Relaxed structures: BaTiO3/Ba0.5Pb0.5TiO3 on Ba0.5Pb0.5TiO3(001)

Each layer is strained to the substrate's lattice, and an alloy is one ordered cell. In a superlattice, the layers' middles were held while the interfaces relaxed.

Bulk BaTiO3, strained in its (001) plane, started from a⁻a⁻c⁻ tilts (BaTiO3), relaxed in r2SCAN:
{"group": "P4/mmm", "cell": {"a": 3.964, "c": 4.016}, "sites": [["Ba", "1b", 0, 0, 0.5], ["O", "1d", 0.5, 0.5, 0.5], ["O", "2f", 0, 0.5, 0], ["Ti", "1c", 0.5, 0.5, 0]]}

A superlattice of the two layers (18 Ba, 72 O, 6 Pb and 24 Ti atoms), relaxed in r2SCAN:
120
Lattice="5.606 0 0 0 5.606 0 0 0 47.9113" pbc="T T T"
Ti 0.002 0 0.001
O 1.399 1.404 0.002
O 4.208 1.405 0.002
Ti 2.805 2.803 0.001
O 1.399 4.202 0.002
O 4.208 4.201 0.002
O 0.001 0 1.983
Ba 2.804 0 1.976
Pb 0.003 2.803 1.999
O 2.802 2.803 1.983
Ti 0 0 3.965
O 1.393 1.41 3.966
O 4.213 1.41 3.965
Ti 2.804 2.803 3.965
O 1.393 4.196 3.966
O 4.213 4.196 3.965
Ba 2.803 0 5.947
O 5.605 0 5.947
O 2.805 2.803 5.947
Pb 0 2.803 5.95
Ti 0 0 7.929
O 1.394 1.409 7.928
O 4.212 1.409 7.931
Ti 2.803 2.803 7.929
O 1.394 4.197 7.928
O 4.212 4.197 7.931
O 0.002 0 9.912
Ba 2.803 0 9.912
Pb 0 2.803 9.912
O 2.8 2.803 9.912
Ti 0 0 11.894
O 1.394 1.409 11.896
O 4.212 1.409 11.892
Ti 2.803 2.803 11.894
O 1.394 4.197 11.896
O 4.212 4.197 11.892
Ba 2.803 0 13.876
O 5.604 0 13.876
Pb 0 2.803 13.876
O 2.806 2.803 13.876
Ti 0 0 15.863
O 1.394 1.409 15.861
O 4.212 1.409 15.863
Ti 2.803 2.803 15.863
O 1.394 4.197 15.861
O 4.212 4.197 15.863
O 0 0 17.847
Ba 2.803 0 17.847
Pb 0 2.803 17.843
O 2.802 2.803 17.847
Ti 0 0 19.834
O 1.393 1.41 19.833
O 4.213 1.41 19.832
Ti 2.803 2.803 19.834
O 1.393 4.196 19.833
O 4.213 4.196 19.832
O 0 0 21.816
Ba 2.803 0 21.825
O 2.804 2.803 21.816
Pb 5.605 2.803 21.798
Ti 0 0 23.803
O 1.399 1.404 23.8
O 4.207 1.404 23.8
Ti 2.803 2.803 23.803
O 1.399 4.202 23.8
O 4.207 4.202 23.8
O 0 0 25.813
Ba 2.803 0 25.817
Ba 0 2.803 25.806
O 2.803 2.803 25.813
Ti 0 0 27.825
O 1.402 1.401 27.824
O 4.204 1.401 27.824
Ti 2.803 2.803 27.825
O 1.402 4.205 27.824
O 4.204 4.205 27.824
O 0 0 29.835
Ba 2.803 0 29.835
Ba 0 2.803 29.834
O 2.803 2.803 29.835
Ti 0 0 31.846
O 1.402 1.402 31.846
O 4.205 1.401 31.846
Ti 2.803 2.803 31.846
O 1.401 4.205 31.846
O 4.204 4.204 31.846
O 0 0 33.855
Ba 2.803 0 33.855
Ba 0 2.803 33.855
O 2.803 2.803 33.855
Ti 0 0 35.863
O 1.402 1.402 35.863
O 4.205 1.401 35.863
Ti 2.803 2.803 35.863
O 1.401 4.205 35.863
O 4.204 4.204 35.863
O 0 0 37.871
Ba 2.803 0 37.871
Ba 0 2.803 37.871
O 2.803 2.803 37.871
Ti 0 0 39.879
O 1.402 1.402 39.879
O 4.205 1.401 39.879
Ti 2.803 2.803 39.879
O 1.402 4.205 39.879
O 4.205 4.204 39.879
O 0 0 41.887
Ba 2.803 0 41.887
Ba 0 2.803 41.888
O 2.803 2.803 41.887
Ti 0 0 43.896
O 1.402 1.401 43.896
O 4.204 1.401 43.896
Ti 2.803 2.803 43.896
O 1.402 4.205 43.896
O 4.204 4.205 43.896
O 0 0 45.902
Ba 2.804 0 45.899
Ba 0.001 2.803 45.911
O 2.803 2.803 45.902
